Relaxed surfaces of AlScLi2Mg12O16 (Pmmm)

Miller indices refer to the conventional cell with roughly a = 5.9 Å, b = 5.9 Å, c = 8.4 Å. A slab's termination, or an adsorbate's site, needn't be the most stable one. Unless it was free, the lattice is the bulk crystal's, which may come from another functional.

A (001) slab (2 Al, 4 Li, 24 Mg, 32 O and 2 Sc atoms), relaxed in r2SCAN+rVV10 with the first 32 atoms held:
64
Lattice="5.9297 0 0 0 5.9427 0 0 0 29.6004" pbc="T T F"
Mg 0 0 11.621
Mg 2.965 0 11.621
O 1.477 1.468 11.621
O 4.453 1.468 11.621
Mg 0 2.971 11.621
Mg 2.965 2.971 11.621
O 1.477 4.474 11.621
O 4.453 4.474 11.621
O 2.965 0 13.706
Mg 1.463 1.54 13.726
Mg 4.467 1.54 13.726
O 0 2.971 13.662
O 2.965 2.971 13.708
Mg 1.463 4.403 13.726
Mg 4.467 4.403 13.726
O 0 0 13.808
Al 0 0 15.792
Sc 2.965 0 15.792
O 1.386 1.353 15.792
O 4.544 1.353 15.792
Li 0 2.971 15.792
Li 2.965 2.971 15.792
O 1.386 4.59 15.792
O 4.544 4.59 15.792
O 0 0 17.776
O 2.965 0 17.878
Mg 1.463 1.54 17.858
Mg 4.467 1.54 17.858
O 0 2.971 17.923
O 2.965 2.971 17.876
Mg 1.463 4.403 17.858
Mg 4.467 4.403 17.858
Sc 2.965 0 7.403
O 1.37 1.317 7.449
O 4.559 1.317 7.449
Li 0 2.971 7.434
O 1.37 4.625 7.449
O 4.559 4.625 7.449
Li 2.965 2.971 7.49
Al 0 0 7.615
O 0 0 9.497
O 2.965 0 9.493
Mg 1.47 1.544 9.51
Mg 4.46 1.544 9.51
O 2.965 2.971 9.532
Mg 1.47 4.398 9.51
Mg 4.46 4.398 9.51
O 0 2.971 9.586
Mg 0 0 19.963
Mg 2.965 0 19.967
O 1.479 1.476 19.958
O 4.45 1.476 19.958
Mg 0 2.971 19.979
Mg 2.965 2.971 19.962
O 1.479 4.467 19.958
O 4.45 4.467 19.958
Mg 1.483 1.483 22.042
Mg 4.447 1.483 22.042
Mg 1.483 4.459 22.042
Mg 4.447 4.459 22.042
O 0 0 22.085
O 2.965 0 22.089
O 0 2.971 22.086
O 2.965 2.971 22.077

A (001) slab (2 Al, 4 Li, 24 Mg, 32 O and 2 Sc atoms), relaxed in r2SCAN+rVV10 with the first 32 atoms held:
64
Lattice="5.9297 0 0 0 5.9427 0 0 0 29.5436" pbc="T T F"
Al 0 0 11.621
Sc 2.965 0 11.621
O 1.386 1.353 11.621
O 4.544 1.353 11.621
Li 0 2.971 11.621
Li 2.965 2.971 11.621
O 1.386 4.59 11.621
O 4.544 4.59 11.621
O 0 0 13.605
O 2.965 0 13.707
Mg 1.463 1.54 13.687
Mg 4.467 1.54 13.687
O 2.965 2.971 13.705
Mg 1.463 4.403 13.687
Mg 4.467 4.403 13.687
O 0 2.971 13.752
Mg 0 0 15.792
Mg 2.965 0 15.792
O 1.477 1.468 15.792
O 4.453 1.468 15.792
Mg 0 2.971 15.792
Mg 2.965 2.971 15.792
O 1.477 4.474 15.792
O 4.453 4.474 15.792
O 0 2.971 17.833
O 2.965 0 17.877
Mg 1.463 1.54 17.898
Mg 4.467 1.54 17.898
O 2.965 2.971 17.879
Mg 1.463 4.403 17.898
Mg 4.467 4.403 17.898
O 0 0 17.979
O 1.48 1.478 7.431
O 4.45 1.478 7.431
Mg 0 2.971 7.449
O 1.48 4.465 7.431
O 4.45 4.465 7.431
Mg 0 0 7.483
Mg 2.965 0 7.469
Mg 2.965 2.971 7.477
O 2.965 0 9.535
O 0 2.971 9.492
O 2.965 2.971 9.548
O 0 0 9.638
Mg 1.462 1.542 9.553
Mg 4.467 1.542 9.553
Mg 1.462 4.401 9.553
Mg 4.467 4.401 9.553
Li 0 2.971 19.926
Al 0 0 19.97
Sc 2.965 0 19.977
O 1.386 1.359 19.959
O 4.544 1.359 19.959
Li 2.965 2.971 19.956
O 1.386 4.583 19.959
O 4.544 4.583 19.959
O 0 0 21.921
Mg 1.461 1.553 22.009
Mg 4.468 1.553 22.009
Mg 1.461 4.39 22.009
Mg 4.468 4.39 22.009
O 2.965 0 22.075
O 2.965 2.971 22.059
O 0 2.971 22.209

A (110) slab (3 Al, 6 Li, 36 Mg, 48 O and 3 Sc atoms), relaxed in r2SCAN+rVV10 with the first 32 atoms held:
96
Lattice="8.3421 0 0 0 8.3951 0 0 0 25.6086" pbc="T T F"
O 0 4.21 11.648
Mg 2.066 0.039 11.786
Mg 6.276 0.039 11.786
Li 0 2.085 11.81
O 2.131 2.085 11.81
Mg 4.171 2.085 11.81
O 6.212 2.085 11.81
Mg 2.066 4.131 11.834
Mg 6.276 4.131 11.834
O 4.171 4.192 11.794
Sc 0 6.283 11.81
O 2.086 6.283 11.81
Mg 4.171 6.283 11.81
O 6.256 6.283 11.81
O 4.171 8.373 11.826
O 0 8.356 11.973
O 0 1.918 13.934
Mg 2.066 2.105 13.857
O 4.171 2.064 13.917
Mg 6.276 2.105 13.857
Li 0 4.179 13.909
O 2.084 4.179 13.909
Mg 4.171 4.179 13.909
O 6.258 4.179 13.909
O 4.171 6.294 13.901
O 0 6.441 13.883
Al 0 8.377 13.909
O 1.984 8.377 13.909
Mg 4.171 8.377 13.909
O 6.358 8.377 13.909
Mg 2.066 6.254 13.961
Mg 6.276 6.254 13.961
O 0 0.067 7.52
O 4.171 0.02 7.599
Sc 0 2.068 7.594
O 2.085 2.118 7.563
Mg 4.171 2.089 7.644
O 6.257 2.118 7.563
O 4.171 4.177 7.631
Mg 2.096 4.27 7.642
Mg 6.246 4.27 7.642
O 2.153 6.289 7.603
Mg 4.171 6.306 7.632
O 6.189 6.289 7.603
Mg 2.065 8.318 7.648
Mg 6.277 8.318 7.648
O 0 4.171 7.74
Li 0 6.332 7.651
O 0 2.259 9.628
Li 0 8.386 9.648
O 4.171 2.112 9.711
Al 0 4.196 9.695
O 1.978 4.187 9.717
Mg 4.171 4.191 9.72
O 6.364 4.187 9.717
O 0 6.122 9.732
Mg 2.07 6.321 9.661
O 4.171 6.269 9.735
Mg 6.272 6.321 9.661
O 2.089 8.391 9.719
Mg 4.171 8.387 9.71
O 6.253 8.391 9.719
Mg 2.066 2.061 9.754
Mg 6.276 2.061 9.754
O 0 8.391 15.846
Sc 0 2.054 16.023
O 2.083 2.074 16.01
Mg 4.171 2.073 16.011
O 6.259 2.074 16.01
Mg 2.076 4.229 15.971
O 4.171 4.164 16.011
Mg 6.266 4.229 15.971
Li 0 6.281 15.957
O 2.125 6.274 16.008
Mg 4.171 6.277 16.022
O 6.217 6.274 16.008
Mg 2.069 8.314 16.044
Mg 6.273 8.314 16.044
O 4.171 8.384 15.988
O 0 4.155 16.087
Al 0 4.241 17.946
Mg 2.079 2.049 18.138
Mg 6.263 2.049 18.138
O 4.171 2.115 18.149
O 0 2.357 18.131
O 1.974 4.173 18.09
Mg 4.171 4.187 18.069
O 6.368 4.173 18.09
O 4.171 6.238 18.148
Mg 2.042 6.291 18.076
Mg 6.3 6.291 18.076
O 2.1 8.376 18.112
Mg 4.171 8.354 18.093
O 6.242 8.376 18.112
O 0 6.043 18.233
Li 0 8.122 18.155
